Relaxed crystal structures

TlHgCl3 (Pnma), relaxed in r2SCAN+rVV10:
{"group": "Pnma", "cell": {"a": 8.912, "b": 4.276, "c": 14.071}, "sites": [["Hg", "4c", 0.1733, 0.25, 0.0498], ["Tl", "4c", 0.4399, 0.25, 0.8295], ["Cl", "4c", 0.2798, 0.25, 0.209], ["Cl", "4c", 0.1559, 0.25, 0.4865], ["Cl", "4c", 0.0406, 0.25, 0.8956]]}

AgAuCl2 (P4122), relaxed in r2SCAN+rVV10:
{"group": "P4_122", "cell": {"a": 6.775, "c": 8.569}, "sites": [["Ag", "4a", 0, 0.5001, 0], ["Au", "4b", 0.5, 0.2792, 0], ["Cl", "8d", 0.2223, 0.2579, 0.1577]]}

LiTl3Cl4 (I-43m), relaxed in r2SCAN+rVV10:
{"group": "I-43m", "cell": {"a": 7.521}, "sites": [["Li", "2a", 0, 0, 0], ["Tl", "6b", 0, 0.5, 0.5], ["Cl", "8c", 0.1864, 0.1864, 0.1864]]}

NaTl3Cl4 (I-43m), relaxed in r2SCAN+rVV10:
{"group": "I-43m", "cell": {"a": 7.553}, "sites": [["Na", "2a", 0, 0, 0], ["Tl", "6b", 0, 0.5, 0.5], ["Cl", "8c", 0.2099, 0.2099, 0.2099]]}

Tl2AgAuCl4 (P42/mcm), relaxed in r2SCAN+rVV10:
{"group": "P4_2/mcm", "cell": {"a": 7.545, "c": 7.207}, "sites": [["Au", "2a", 0, 0, 0], ["Ag", "2d", 0.5, 0.5, 0.25], ["Tl", "4e", 0, 0.5, 0.25], ["Cl", "4i", 0.2138, 0.2138, 0], ["Cl", "4j", 0.3214, 0.3214, 0.5]]}

Tl3AgICl3 (R3m), relaxed in r2SCAN+rVV10:
{"group": "R3m", "cell": {"a": 11.266, "c": 6.344}, "sites": [["Ag", "3a", 0, 0, 0.01], ["I", "3a", 0, 0, 0.4643], ["Tl", "9b", 0.1742, 0.8258, 0.4178], ["Cl", "9b", 0.1341, 0.8659, 0.934]]}

Tl2Ag2ICl3 (Fmm2), relaxed in r2SCAN+rVV10:
{"group": "Fmm2", "cell": {"a": 11.232, "b": 7.277, "c": 10.444}, "sites": [["Tl", "8b", 0.25, 0.25, 0.267], ["Ag", "8c", 0, 0.2708, -0.0128], ["I", "4a", 0, 0, 0.1879], ["Cl", "4a", 0, 0, 0.8223], ["Cl", "8d", 0.3198, 0, 0.016]]}
